Relaxed structures from a DFT study of an O vacancy near the interface of amorphous Al2O3 on bixbyite In2O3(001)

They can include metastable forms and reference structures, such as a clean host or a free molecule. Learned potentials proposed many of the starting structures, and made any amorphous part.

A periodic cell (Al88In96O275, charge +2), relaxed in HSE06:
459
Lattice="10.1571 10.1571 0 -10.1571 10.1571 0 0 0 26.5713" pbc="T T T"
O -0.566 3.227 -0.001
O -0.538 13.379 0.006
O -3.729 3.973 0.193
O -3.685 14.161 0.162
O 1.951 4.483 0.269
O 1.986 14.63 0.322
O -6.278 9.49 0.354
O 3.886 9.487 0.364
In -7.463 7.79 0.969
In 2.692 7.786 0.958
In -2.281 2.68 1.125
In 0.093 4.941 1.104
In 0.222 9.847 1.082
In -2.271 12.847 1.123
In 0.099 15.1 1.113
In 0.22 20 1.077
In 2.72 2.782 1.246
In 7.624 7.748 1.157
In -2.533 7.77 1.156
In -4.859 10.736 1.248
In -4.776 5.429 1.304
In 5.364 5.432 1.277
In 5.304 10.723 1.258
In 2.721 12.914 1.276
O -0.838 1.24 2.105
O 1.199 6.431 2.143
O -3.841 9.099 2.135
O 6.325 9.087 2.139
O -0.837 11.403 2.107
O -5.961 14.2 2.24
O 1.207 16.589 2.151
O -6.139 6.794 2.342
O 4.011 6.793 2.336
O 4.2 14.197 2.259
O -8.438 9.173 2.417
O 1.719 9.173 2.42
O -1.421 4.129 2.487
O -3.344 6.356 2.54
O -1.077 8.675 2.48
O -1.412 14.287 2.492
O -3.356 16.498 2.536
O -1.072 18.822 2.48
O -6.491 11.496 2.556
O 3.675 11.486 2.564
O -3.656 11.892 2.631
O 6.503 11.882 2.639
O 1.372 3.628 2.686
O 1.377 13.781 2.708
In 2.653 5.245 3.315
In -2.334 10.287 3.329
In 7.829 10.277 3.332
In 2.657 15.4 3.325
In 0.48 7.758 3.647
In -0.181 2.674 3.687
In -4.637 7.775 3.672
In 5.521 7.766 3.671
In -0.181 12.831 3.695
In 0.483 17.915 3.655
In -5.242 12.836 3.766
In 4.921 12.833 3.775
In -7.496 10.315 3.998
In 2.661 10.311 4.002
In -2.366 5.225 4.067
In -2.364 15.383 4.068
O 1.343 1.698 4.841
O -1.056 6.81 4.804
O -6.157 8.729 4.77
O 4.005 8.729 4.761
O 1.345 11.855 4.845
O -3.719 13.842 4.826
O 6.437 13.845 4.833
O -1.05 16.967 4.815
O 3.652 4.137 4.908
O 1.724 6.359 4.878
O -3.375 9.196 4.857
O 6.788 9.193 4.862
O -1.416 11.432 4.87
O 8.742 11.431 4.871
O 3.655 14.298 4.921
O 1.727 16.516 4.892
O -3.85 6.441 5.237
O 6.319 6.443 5.238
O -8.91 9.112 5.211
O 1.245 9.111 5.208
O -0.96 4.033 5.261
O -6.067 11.495 5.284
O 4.092 11.497 5.285
O -0.956 14.194 5.269
In 0.144 0.495 6.22
In -2.391 2.699 6.224
In 2.675 2.707 6.222
In 0.145 5.592 6.213
In -7.495 7.781 6.22
In -2.419 7.779 6.203
In 2.661 7.782 6.207
In 7.748 7.784 6.21
In -4.942 9.966 6.209
In 5.22 9.968 6.204
In 0.146 10.651 6.218
In -2.386 12.855 6.223
In 2.678 12.869 6.225
In -4.948 15.065 6.226
In 5.207 15.067 6.241
In 0.152 15.75 6.228
O 1.254 4.051 7.194
O -6.073 6.445 7.215
O 4.086 6.448 7.189
O -0.991 9.12 7.166
O -3.825 11.52 7.171
O 6.327 11.522 7.18
O 1.263 14.217 7.215
O -0.984 19.283 7.186
O -1.447 6.363 7.549
O 3.627 9.213 7.543
O -3.373 14.285 7.547
O -1.059 1.729 7.636
O -3.378 4.125 7.559
O 1.317 6.822 7.638
O -3.77 8.753 7.624
O 6.397 8.755 7.627
O -6.536 9.207 7.563
O -8.462 11.444 7.595
O 1.706 11.447 7.585
O -1.05 11.879 7.636
O -1.433 16.53 7.566
O -6.147 13.834 7.664
O 4.01 13.832 7.678
O 1.324 16.988 7.664
In 2.665 5.255 8.401
In -2.414 10.319 8.378
In 7.734 10.334 8.39
In 2.673 15.41 8.435
In 0.469 2.716 8.742
In -0.236 7.786 8.74
In 4.837 7.808 8.735
In -4.599 12.865 8.74
In 0.493 12.858 8.749
In -5.322 7.805 8.76
In 5.555 12.869 8.761
In -0.224 17.952 8.765
In -2.427 5.26 9.083
In -7.508 10.326 9.111
In 2.659 10.335 9.1
In -2.399 15.401 9.074
O -3.783 6.831 9.845
O 6.385 6.826 9.839
O -1.045 13.832 9.832
O -1.072 3.67 9.865
O 3.609 6.395 9.94
O 1.298 8.767 9.869
O -1.461 9.212 9.923
O 8.693 9.225 9.929
O -3.384 11.439 9.913
O 6.771 11.454 9.935
O -6.154 11.896 9.901
O 3.994 11.913 9.934
O 1.682 4.148 9.952
O 1.707 14.291 9.989
O 3.598 16.557 9.988
O 1.287 18.928 9.951
O -3.831 4.08 10.303
O -1.005 6.448 10.314
O -6.117 9.167 10.346
O 4.057 9.168 10.312
O -3.8 14.224 10.282
O -0.993 16.603 10.347
O 1.222 1.379 10.364
O 1.238 11.528 10.365
In 5.214 5.601 11.23
In 7.674 7.797 11.242
In -2.375 12.845 11.215
In -2.42 2.735 11.271
In 2.671 2.727 11.275
In 0.109 4.907 11.258
In -4.957 5.61 11.287
In -7.509 7.831 11.329
In -2.467 7.801 11.267
In 2.638 7.827 11.262
In 0.097 9.979 11.282
In -4.957 10.71 11.29
In 5.162 10.723 11.303
In 0.146 15.042 11.268
In 0.058 20.194 11.293
In 2.667 12.857 11.352
O -6.049 14.223 12.143
O 6.236 9.15 12.201
O -3.896 9.158 12.226
O 4.1 14.218 12.236
O 1.201 6.438 12.319
O -1.007 11.493 12.345
O -1.032 1.384 12.417
O 1.189 16.591 12.391
O -1.379 14.225 12.549
O -1.433 4.157 12.612
O -3.414 6.381 12.604
O 3.983 6.876 12.64
O -1.096 8.764 12.631
O -3.736 12.007 12.609
O 6.378 11.986 12.623
O -3.418 16.502 12.646
O -1.166 18.956 12.605
O 1.351 3.675 12.704
O -6.193 6.886 12.719
O 1.658 9.18 12.658
O -8.567 9.198 12.761
O -6.523 11.534 12.768
O 1.356 13.82 12.766
O 3.593 11.477 12.865
In 2.693 5.289 13.362
In -2.518 10.273 13.439
In 7.587 10.311 13.447
In 2.689 15.459 13.468
In 0.229 17.928 13.713
In -0.176 2.804 13.835
In 0.356 7.737 13.781
In 5.43 7.817 13.791
In -0.125 12.765 13.834
In -5.233 12.962 13.806
In -4.672 7.735 13.924
In 4.859 12.919 13.878
In -2.278 15.317 14.029
In -2.339 5.311 14.142
In -7.532 10.353 14.159
In 2.562 10.18 14.282
O 3.847 4.327 14.785
O 6.978 8.857 14.816
O -1.274 6.965 14.85
O -3.236 8.943 14.898
O -6.039 9.114 14.911
O 3.804 14.517 14.914
O -1.246 16.938 14.871
O 1.054 1.418 14.962
O -3.533 3.566 15.046
O 4.165 9.021 14.992
O 5.814 11.334 15.14
O -4.357 11.471 15.144
O 1.052 11.487 15.075
O -3.491 13.835 15.079
O 2.091 6.265 15.221
O -1.511 11.234 15.19
O -0.878 4.106 15.317
O -4.042 6.152 15.279
O 8.611 11.226 15.269
O -0.905 14.082 15.262
O 1.089 8.843 15.443
O 2.033 16.524 15.392
O 6.232 6.329 15.454
O 0.468 19.003 15.59
Al -2.892 12.219 15.739
Al -2.604 17.702 15.742
Al 7.197 12.184 15.768
Al -0.034 0.376 15.942
Al -2.21 8.023 15.947
Al -5.368 10.337 16.008
Al -0.036 10.263 16.096
Al 4.814 10.255 16.099
O -6.84 11.34 16.167
O 3.372 11.275 16.248
Al -4.177 4.72 16.27
Al 3.018 4.934 16.254
Al -4.087 14.967 16.342
O 1.561 3.853 16.381
O 1.598 13.925 16.361
Al 2.969 15.131 16.419
Al 1.12 17.558 16.513
Al 1.624 7.269 16.649
Al -0.017 14.611 16.641
Al 1.934 2.107 16.744
Al -0.036 4.719 16.736
Al 1.933 12.157 16.728
O -1.051 9 16.91
O -5.513 14.274 17.108
O 0.078 6.456 17.204
O 4.612 14.279 17.219
O 0.081 16.263 17.293
O -2.713 4.793 17.385
O -3.128 7.563 17.381
O -2.63 15.119 17.43
O 0.621 1.03 17.466
O 7.517 7.823 17.455
O -4.569 9.935 17.498
O 0.664 11.126 17.529
O 7.187 12.25 17.498
O -2.955 12.259 17.505
O 2.844 6.116 17.605
O 5.659 9.866 17.589
O 1.441 8.437 18.04
O 2.794 16.052 17.957
O 1.356 18.286 18.074
O -0.484 13.774 18.177
O -0.429 3.875 18.321
Al -0.347 8.049 18.345
O 2.46 2.775 18.425
Al -2.72 6.209 18.417
Al -2.242 13.621 18.396
Al -2.179 16.59 18.427
Al -2.214 3.358 18.549
Al -4.331 8.381 18.465
O 2.397 12.874 18.467
Al -5.972 13.361 18.542
Al 6.027 8.321 18.645
Al 4.086 13.379 18.624
Al -3.671 10.99 18.689
Al 6.514 11.043 18.715
O 4.267 7.944 18.921
O -6.043 8.116 18.894
Al 0.883 16.608 18.971
O -4.27 6.453 19.22
Al 1.093 3.594 19.33
Al -6.264 6.323 19.346
Al -7.652 8.664 19.275
Al 2.696 8.658 19.27
Al 0.784 10.723 19.271
Al -9.444 10.844 19.266
O -5.179 11.943 19.345
Al 0.948 13.579 19.275
Al 3.366 6.172 19.366
O 6.507 6.662 19.398
O -1.405 6.896 19.44
O 4.979 11.979 19.373
O 4.308 4.566 19.636
O -3.38 9.399 19.559
O -0.447 9.445 19.602
O -0.912 16.789 19.64
O 6.857 9.56 19.701
O 2.514 10.344 19.742
O -7.719 10.372 19.677
O -3.263 14.04 19.719
O -0.4 19.796 19.718
O -3.312 4.094 19.752
O 7.77 11.972 19.831
O 4.066 14.649 19.85
O -2.461 11.584 20.004
O 1.162 15.12 20.008
O 0.364 2.202 20.171
O 1.882 4.918 20.164
O 0.312 12.203 20.19
O 2.228 7.325 20.301
O 2.074 17.351 20.25
Al -1.945 9.819 20.632
Al -4.13 15.508 20.576
Al -4.188 5.409 20.742
Al 8.36 9.679 20.717
Al -6.24 11.14 20.738
Al 4.015 11.094 20.767
Al -3.67 12.712 20.925
Al 6.542 12.827 20.917
O 4.421 6.284 21.168
O -5.701 6.462 21.182
Al -1.545 6.816 21.266
Al 3.759 4.211 21.403
Al -1.497 16.817 21.351
Al -0.87 2.285 21.52
O -7.047 12.616 21.48
Al 3.808 14.159 21.531
Al 1.714 6.161 21.613
Al -0.897 12.372 21.566
O 3.156 12.493 21.592
O -4.631 11.361 21.715
O 5.635 11.437 21.708
Al 1.663 16.241 21.661
O -2.82 5.769 21.785
O 7.96 8.269 21.817
O -2.273 8.387 21.786
O -6.462 9.509 21.781
O 3.837 9.501 21.789
O -4.678 14.091 21.782
O -2.802 15.76 21.78
O 5.511 14.154 21.891
O -0.055 6.146 21.98
O -0.989 10.65 22.01
O -2.346 3.02 22.094
O 9.073 10.737 22.051
O -2.397 13.055 22.109
Al 4.051 7.702 22.176
O -0.047 16.253 22.181
Al -6.132 7.77 22.266
O 2.452 14.763 22.418
O 0.166 3.423 22.46
O 0.131 13.486 22.512
O 2.525 4.679 22.601
Al 1.832 2.881 22.779
O 2.462 7.343 22.846
Al 1.79 12.939 22.797
O -8.698 11.154 22.937
O 2.446 17.434 22.862
O 1.504 11.095 22.964
Al -3.187 14.37 23.101
Al -3.148 4.216 23.176
Al -7.242 10.21 23.197
Al 2.986 10.158 23.197
Al -0.025 0.103 23.401
Al -0.142 4.975 23.388
Al -3.191 8.314 23.354
Al 6.981 8.261 23.36
Al 0.008 10.22 23.402
O 5.264 7.711 23.492
Al 5.788 11.341 23.466
Al -4.427 11.353 23.467
Al -0.141 15.034 23.497
O -4.907 7.751 23.552
O 0.159 8.57 23.961
O -3.25 10.039 23.984
O 6.933 10.001 23.982
O 0.136 18.755 23.962
O -6.057 11.12 24.113
O 4.158 11.094 24.113
O -1.659 4.712 24.186
O -3.973 5.395 24.216
O -3.979 12.882 24.17
O 6.222 12.879 24.189
O -1.692 14.793 24.217
O -3.994 15.526 24.198
O -2.165 7.425 24.447
O 0.918 5.89 24.54
Al 1.81 7.702 24.528
O -2.168 17.524 24.463
Al 1.793 17.855 24.544
O 1.646 3.19 24.563
O -7.611 9.34 24.629
O 2.564 9.344 24.648
O 1.647 13.36 24.562
O 0.937 16.001 24.605
O -0.664 1.073 24.794
O -0.648 11.22 24.774
Al 4.864 6.345 24.901
Al -5.284 6.359 24.921
Al 2.345 4.88 25.181
O 4.117 14.725 25.21
O 4.119 4.582 25.287
Al -2.606 5.862 25.263
Al 2.358 15.047 25.255
Al -2.631 15.949 25.282
Al -0.66 7.813 25.416
Al -2.217 10.526 25.378
Al 7.941 10.505 25.39
Al -0.676 17.951 25.413
O 3.169 6.809 25.47
O 3.175 16.96 25.499
Al 0.483 2.279 25.569
Al 0.492 12.418 25.572
Al -4.872 13.431 25.58
Al 5.275 13.416 25.584
Al -6.913 10.638 25.747
Al 3.261 10.632 25.749
O -4.096 6.717 26.321
O 6.051 6.716 26.307
O 0.918 8.105 26.336
O -1.515 9.175 26.323
O 8.64 9.155 26.328
O 0.916 18.244 26.324
O -5.922 12.168 26.44
O 4.225 12.164 26.438
O -8.55 11.343 26.51
O -3.193 11.331 26.533
O 1.617 11.34 26.514
O 6.956 11.312 26.534
O -1.328 6.373 26.552
O -1.33 16.503 26.566

A periodic cell (Al88In96O275), relaxed in HSE06:
459
Lattice="10.1571 10.1571 0 -10.1571 10.1571 0 0 0 26.5713" pbc="T T T"
O -0.585 3.224 -0.001
O -0.568 13.379 0.001
O -3.718 3.98 0.178
O -3.708 14.149 0.169
O 1.935 4.481 0.25
O 1.962 14.649 0.275
O -6.289 9.485 0.358
O 3.869 9.478 0.365
In -7.48 7.783 0.964
In 2.672 7.774 0.957
In -2.291 2.682 1.132
In 0.083 4.942 1.096
In -2.541 7.755 1.147
In 0.209 9.832 1.08
In -2.286 12.841 1.124
In 0.092 15.1 1.099
In 0.208 19.998 1.083
In 2.711 2.789 1.244
In 7.611 7.752 1.159
In -4.795 5.43 1.28
In 5.355 5.433 1.277
In -4.867 10.73 1.251
In 5.287 10.723 1.259
In 2.712 12.94 1.254
O -0.848 1.241 2.105
O 1.192 6.428 2.144
O -3.842 9.092 2.129
O 6.312 9.089 2.138
O -0.845 11.396 2.103
O 1.197 16.589 2.146
O -5.969 14.201 2.241
O 4.192 14.201 2.248
O -6.147 6.794 2.327
O 4.003 6.792 2.333
O -8.444 9.174 2.416
O 1.712 9.168 2.42
O -1.423 4.131 2.489
O -3.357 6.347 2.527
O -1.083 8.663 2.475
O -1.42 14.287 2.487
O -3.364 16.498 2.534
O -1.082 18.822 2.481
O -6.495 11.499 2.552
O 3.661 11.496 2.558
O -3.662 11.887 2.629
O 6.493 11.882 2.635
O 1.367 3.634 2.682
O 1.366 13.789 2.688
In 2.649 5.245 3.326
In -2.333 10.283 3.332
In 7.823 10.28 3.338
In 2.652 15.402 3.325
In -0.181 2.677 3.693
In -4.634 7.771 3.674
In 0.482 7.76 3.657
In 5.517 7.765 3.678
In -0.184 12.832 3.694
In 0.481 17.917 3.659
In -5.243 12.84 3.77
In 4.913 12.837 3.776
In -7.493 10.317 4
In 2.659 10.313 4.004
In -2.364 5.23 4.071
In -2.366 15.382 4.071
O 1.35 1.706 4.837
O -1.051 6.813 4.808
O -6.151 8.731 4.757
O 4.002 8.728 4.762
O 1.346 11.861 4.841
O -3.718 13.84 4.834
O 6.44 13.844 4.827
O -1.052 16.966 4.807
O 3.658 4.141 4.913
O 1.728 6.363 4.883
O -3.369 9.195 4.855
O 6.785 9.19 4.857
O -1.415 11.435 4.872
O 8.745 11.437 4.869
O 3.655 14.297 4.915
O 1.729 16.52 4.881
O -3.838 6.445 5.234
O 6.318 6.439 5.238
O -8.903 9.116 5.206
O 1.25 9.115 5.212
O -0.952 4.04 5.263
O -6.058 11.497 5.279
O 4.092 11.494 5.283
O -0.954 14.195 5.264
In 0.155 0.501 6.228
In -2.382 2.703 6.236
In 2.687 2.712 6.235
In 0.156 5.593 6.233
In -7.485 7.784 6.22
In -2.402 7.789 6.217
In 2.67 7.783 6.225
In 7.752 7.783 6.217
In -4.928 9.976 6.215
In 5.224 9.97 6.216
In 0.153 10.66 6.233
In -2.384 12.86 6.241
In 2.681 12.867 6.237
In 5.216 15.066 6.245
In 0.155 15.749 6.231
In -4.94 15.063 6.251
O 1.272 4.059 7.208
O -6.063 6.448 7.199
O 4.094 6.447 7.204
O -0.978 9.131 7.18
O -3.818 11.527 7.191
O 6.338 11.525 7.172
O 1.266 14.214 7.211
O -0.979 19.283 7.166
O -6.515 9.213 7.542
O 3.638 9.212 7.547
O -1.038 1.733 7.636
O -3.365 4.134 7.554
O -1.427 6.374 7.554
O 1.332 6.825 7.649
O -3.749 8.764 7.623
O 6.403 8.757 7.623
O -8.44 11.448 7.579
O 1.711 11.448 7.59
O -1.041 11.895 7.643
O -3.36 14.292 7.567
O -1.428 16.525 7.557
O 1.332 16.981 7.644
O -6.13 13.832 7.678
O 4.021 13.833 7.675
In 2.683 5.254 8.446
In -2.406 10.339 8.412
In 7.749 10.333 8.399
In 2.678 15.411 8.441
In 0.497 2.715 8.765
In -5.298 7.807 8.754
In -0.208 7.797 8.768
In 4.859 7.803 8.762
In -4.581 12.879 8.791
In 0.492 12.875 8.773
In 5.565 12.872 8.775
In -0.212 17.95 8.762
In -2.394 5.261 9.09
In -7.474 10.338 9.106
In 2.673 10.333 9.112
In -2.39 15.418 9.104
O -3.746 6.842 9.835
O 6.409 6.836 9.849
O -1.048 3.687 9.851
O 1.326 8.771 9.895
O -1.433 9.229 9.931
O 8.719 9.216 9.913
O 6.779 11.458 9.92
O -6.134 11.903 9.933
O 4.006 11.902 9.931
O -1.044 13.835 9.885
O 1.328 18.93 9.879
O 1.704 4.142 9.983
O 3.634 6.401 9.969
O -3.358 11.466 9.951
O 1.7 14.301 9.985
O 3.631 16.561 9.959
O 1.268 1.376 10.337
O -3.801 4.087 10.292
O -0.97 6.451 10.326
O -6.069 9.17 10.315
O 4.079 9.167 10.316
O -3.786 14.243 10.316
O -0.971 16.604 10.331
O 1.245 11.534 10.354
In -2.386 2.73 11.263
In 2.675 2.696 11.348
In 0.128 4.889 11.301
In -4.916 5.627 11.279
In 5.252 5.628 11.302
In -7.479 7.841 11.298
In -2.433 7.811 11.272
In 2.685 7.835 11.312
In 7.716 7.814 11.282
In 0.12 10.015 11.307
In -4.958 10.711 11.328
In 5.19 10.706 11.322
In -2.373 12.9 11.306
In 2.668 12.856 11.345
In 0.13 15.057 11.318
In 0.111 20.175 11.278
O -3.859 9.164 12.226
O 6.294 9.167 12.216
O -6.028 14.21 12.161
O 4.115 14.223 12.161
O -0.996 1.388 12.281
O 1.228 6.441 12.345
O 1.233 16.611 12.344
O -0.976 11.55 12.39
O -1.426 4.148 12.619
O -3.367 6.394 12.601
O -1.064 8.789 12.628
O -8.482 9.219 12.649
O 6.389 12.002 12.611
O -3.35 16.548 12.635
O -1.066 18.948 12.617
O 1.336 3.651 12.745
O -6.136 6.898 12.683
O 4.031 6.886 12.695
O 1.676 9.202 12.665
O -3.731 11.987 12.653
O -1.407 14.308 12.671
O -6.518 11.481 12.837
O 3.598 11.485 12.844
O 1.352 13.827 12.754
In 2.723 5.274 13.373
In -2.47 10.307 13.432
In 7.677 10.328 13.417
In 2.724 15.453 13.385
In 0.385 7.76 13.79
In 4.9 12.921 13.83
In 0.383 17.945 13.776
In -0.216 2.738 13.902
In -4.631 7.776 13.913
In -5.227 12.909 13.865
In -0.161 12.913 13.935
In 5.532 7.75 13.961
In -2.285 5.343 14.144
In -2.261 15.529 14.206
In -7.57 10.229 14.261
In 2.567 10.225 14.287
O 3.808 4.241 14.792
O 3.842 14.449 14.809
O -1.256 7.026 14.86
O -3.178 9.002 14.89
O 6.965 8.993 14.871
O -1.179 17.176 14.928
O 1.022 1.346 15.042
O -5.969 9.063 14.974
O 4.16 9.053 14.994
O 8.593 11.53 15.006
O -3.482 3.649 15.063
O 1.066 11.573 15.091
O -3.406 13.757 15.115
O 2.123 6.265 15.241
O -1.473 11.303 15.215
O -4.366 11.438 15.245
O 5.736 11.466 15.217
O -0.8 4.24 15.305
O -4.035 6.218 15.269
O 6.094 6.168 15.307
O 2.079 16.372 15.271
O 1.105 8.9 15.437
O -0.763 14.368 15.351
O 1.225 18.97 15.453
Al 7.192 12.239 15.746
Al -2.9 12.176 15.803
Al 8.209 8.341 15.908
Al -0.026 0.077 16.016
Al -2.178 8.09 15.952
Al -5.38 10.299 16.092
Al -0.014 10.332 16.097
Al 4.789 10.291 16.089
Al -4.16 4.794 16.24
O -6.837 11.304 16.232
Al 3.061 4.91 16.265
O 3.334 11.276 16.302
Al -4.094 14.918 16.294
Al 3.055 15.084 16.282
O 1.605 3.84 16.394
O 1.633 14 16.469
Al 1.685 7.301 16.648
Al 1.688 17.516 16.613
Al 1.88 2.048 16.694
Al 0.087 4.79 16.692
Al 1.93 12.22 16.746
Al 0.109 14.937 16.748
O -1.018 9.06 16.927
O -5.508 14.238 17.106
O 4.634 14.253 17.125
O 0.125 6.515 17.195
O -2.719 4.895 17.396
O -3.112 7.628 17.381
O 7.394 7.802 17.403
O -2.634 15.082 17.403
O 0.218 16.649 17.385
O 0.598 1.013 17.49
O 0.643 11.219 17.545
O 7.317 12.215 17.526
O 2.87 6.114 17.612
O -4.631 9.887 17.62
O 5.627 9.887 17.569
O -2.846 12.226 17.575
O 2.91 16.31 17.613
O 1.49 8.497 18.015
O 1.554 18.715 17.979
Al -2.129 3.474 18.346
O -0.378 3.933 18.282
Al -0.268 8.127 18.345
O -0.37 14.075 18.322
O 2.452 2.746 18.436
Al -2.56 6.34 18.393
Al -2.144 13.659 18.405
Al -2.385 16.563 18.359
Al 5.943 8.293 18.546
O 2.487 12.902 18.5
Al -5.991 13.345 18.534
Al -4.312 8.292 18.609
Al 4.2 13.344 18.56
Al -3.644 10.97 18.727
Al 6.555 10.957 18.706
O 4.205 7.984 18.931
Al 0.257 17.83 18.95
O -6.011 7.948 19.1
Al -9.412 10.782 19.218
Al 1.101 3.546 19.33
O 6.308 6.582 19.296
Al 2.656 8.699 19.317
Al -7.504 8.757 19.332
Al 0.781 10.833 19.277
Al 1.112 13.711 19.346
Al 3.415 6.226 19.353
O -3.939 6.562 19.43
O -1.247 6.951 19.437
O -5.141 11.975 19.382
O 5.057 11.966 19.393
Al 3.327 16.316 19.366
O 4.3 4.564 19.623
O -3.337 9.401 19.606
O 6.829 9.403 19.625
O -0.399 9.515 19.609
O -1.154 16.924 19.614
O -0.343 19.539 19.631
O -3.172 3.829 19.699
O -7.681 10.439 19.75
O -3.212 14.042 19.72
O 4.345 14.722 19.66
O 2.489 10.399 19.763
O 7.771 11.557 20.044
O 0.297 2.13 20.11
O -2.432 11.578 20.065
O 1.729 17.534 20.122
O 1.882 4.844 20.23
O 0.32 12.324 20.169
O 1.907 15.058 20.18
O 2.172 7.304 20.272
Al -4.093 5.181 20.512
Al -4.179 15.468 20.538
Al -1.904 9.818 20.655
Al 8.283 9.755 20.651
Al -6.226 11.189 20.769
Al 3.941 11.163 20.777
Al -3.671 12.717 20.916
Al 6.507 12.657 20.903
O -6.248 6.301 21.183
O 4.354 6.279 21.163
Al -1.568 6.772 21.24
Al 3.699 4.236 21.383
Al 3.692 14.413 21.409
Al -1.571 16.866 21.37
Al -0.907 2.223 21.5
Al -0.905 12.399 21.547
O -7.063 12.634 21.498
O 3.113 12.64 21.5
Al 1.686 6.148 21.601
Al 1.719 16.311 21.64
O -2.808 5.633 21.697
O -4.633 11.373 21.735
O 5.533 11.379 21.749
O 7.916 8.324 21.82
O -2.251 8.351 21.788
O -6.45 9.497 21.77
O 3.764 9.492 21.78
O -4.71 14.094 21.761
O 5.459 14.134 21.774
O -2.87 15.8 21.757
O -0.078 6.12 21.979
O -0.964 10.671 22.017
O 9.193 10.656 22.001
O -2.405 2.904 22.105
O -2.403 13.083 22.115
O -0.055 16.227 22.05
Al -6.204 7.744 22.228
Al 4.014 7.706 22.175
O 0.138 3.383 22.423
O 0.147 13.508 22.492
O 2.502 4.68 22.653
O 2.471 14.811 22.671
Al 1.811 2.87 22.781
O 2.424 7.34 22.839
Al 1.829 12.999 22.808
O 2.338 17.569 22.842
O -8.67 11.146 22.957
O 1.522 11.121 22.955
Al -3.196 4.216 23.083
Al -3.215 14.388 23.08
Al 2.962 10.138 23.211
Al -7.232 10.175 23.206
Al -3.203 8.298 23.328
Al 0.005 0.086 23.411
Al -0.167 4.942 23.369
O -4.92 7.702 23.439
Al 6.945 8.293 23.355
Al 0.027 10.237 23.407
Al -0.146 15.065 23.434
O 5.231 7.72 23.487
Al -4.425 11.349 23.477
Al 5.742 11.344 23.491
O 0.135 8.576 23.958
O -3.257 10.019 23.977
O 6.909 10.02 23.988
O 0.106 18.745 23.984
O -1.696 4.682 24.144
O -6.044 11.08 24.125
O 4.123 11.072 24.137
O -4.004 5.385 24.163
O -3.993 12.886 24.171
O 6.167 12.89 24.173
O -1.703 14.838 24.164
O -4.019 15.528 24.193
O -2.192 7.4 24.43
O 0.87 5.886 24.54
Al 1.775 7.692 24.522
O -2.201 17.545 24.452
O 1.603 3.189 24.558
O 1.63 13.327 24.59
O 0.878 16.03 24.589
Al 1.752 17.871 24.552
O 2.52 9.337 24.661
O -7.65 9.357 24.658
O -0.671 1.066 24.785
O -0.658 11.21 24.783
Al -5.311 6.319 24.901
Al 4.838 6.34 24.898
Al 2.321 4.875 25.151
Al -2.634 5.824 25.231
Al 2.333 15.03 25.172
O 4.098 4.576 25.285
O 4.114 14.731 25.281
Al -2.647 15.965 25.255
Al -0.685 7.786 25.399
Al -2.225 10.506 25.375
Al 7.932 10.508 25.387
O 3.154 16.964 25.429
Al -0.701 17.941 25.417
O 3.141 6.801 25.454
Al 0.462 2.273 25.573
Al 0.471 12.411 25.583
Al -4.89 13.431 25.579
Al 5.268 13.413 25.591
Al -6.927 10.638 25.756
Al 3.23 10.625 25.76
O -4.122 6.706 26.286
O 6.027 6.714 26.299
O 0.89 8.084 26.337
O -1.535 9.15 26.314
O 8.623 9.155 26.33
O 0.896 18.239 26.338
O -5.937 12.165 26.437
O 4.214 12.159 26.444
O -1.356 6.349 26.534
O -8.564 11.348 26.519
O -3.202 11.317 26.527
O 1.595 11.331 26.53
O 6.944 11.319 26.529
O -1.358 16.505 26.554
